Relaxed point defects in VS4 (C2/c)

Each is one defect in a periodic cell, named by the atoms that it adds and removes. Nearby atoms may have rearranged, and its site needn't be the most stable one. Unless it was free, the lattice is the bulk crystal's, which may come from another functional.

One V vacancy (S64V15, net moment 1 μB), relaxed in r2SCAN+rVV10:
79
Lattice="-2.4249 10.3445 6.3446 0 20.689 0 -17.6572 20.689 12.6788" pbc="T T T"
S -1.45 22.289 2.667
S -1.33 24.236 2.669
S -1.505 11.917 2.944
S -1.323 13.937 3.061
S -4.556 5.867 3.471
S -4.574 16.236 3.489
V -3.119 7.757 3.955
V -3.124 18.123 3.973
S -4.821 12.351 4.69
S -5.36 17.629 4.734
S -5.351 27.942 4.718
S -4.589 22.777 4.862
V -7.003 12.908 5.531
V -6.825 23.295 5.623
S -5.642 10.981 5.948
S -2.723 19.145 6.082
S -5.396 21.409 6.116
S -2.729 29.467 6.069
S -2.583 17.124 6.194
S -2.57 27.446 6.17
S -8.684 19.065 6.51
S -8.673 29.443 6.523
S -5.948 14.797 6.563
S -8.54 17.043 6.621
S -8.518 27.421 6.625
S -5.693 25.176 6.676
V -4.597 12.881 6.968
V -4.269 23.278 7.181
S -6.707 13.424 7.856
S -5.891 18.56 7.955
S -6.47 23.809 7.95
S -5.887 28.937 7.978
V -8.125 18.067 8.725
V -8.123 28.442 8.737
S -6.676 19.955 9.198
S -6.671 30.331 9.222
S -10.357 17.072 9.262
S -10.177 19.093 9.341
S -10.343 27.434 9.256
S -10.19 29.458 9.335
S -13.051 35.242 9.492
S -9.999 22.277 9.656
S -13.43 21.388 9.806
S -9.802 24.294 9.783
S -13.178 31.901 9.814
S -9.704 32.613 9.761
S -9.607 34.645 9.86
V -12.028 23.285 10.296
V -11.687 33.602 10.504
S -14.025 33.212 10.992
S -14.23 22.749 11.074
S -13.503 38.297 11.136
S -13.525 27.893 11.161
V -15.745 28.458 11.91
V -15.738 38.799 11.896
S -11.661 24.263 12.418
S -14.341 26.551 12.443
S -14.288 36.914 12.391
S -11.478 22.243 12.5
S -11.434 34.629 12.587
S -11.252 32.601 12.66
S -17.467 34.629 12.868
S -17.694 24.186 12.963
S -14.58 30.325 12.96
S -17.29 32.607 12.972
S -14.615 40.665 12.985
S -17.613 22.239 13.093
V -13.173 28.42 13.485
V -13.164 38.781 13.477
S -15.396 28.98 14.239
S -15.399 39.281 14.238
S -14.74 34.151 14.318
S -14.786 44.287 14.552
V -16.947 33.613 15.091
S -15.546 35.514 15.581
S -18.706 27.435 16.034
S -18.564 29.458 16.119
S -18.728 37.785 16.05
S -18.543 39.806 16.128
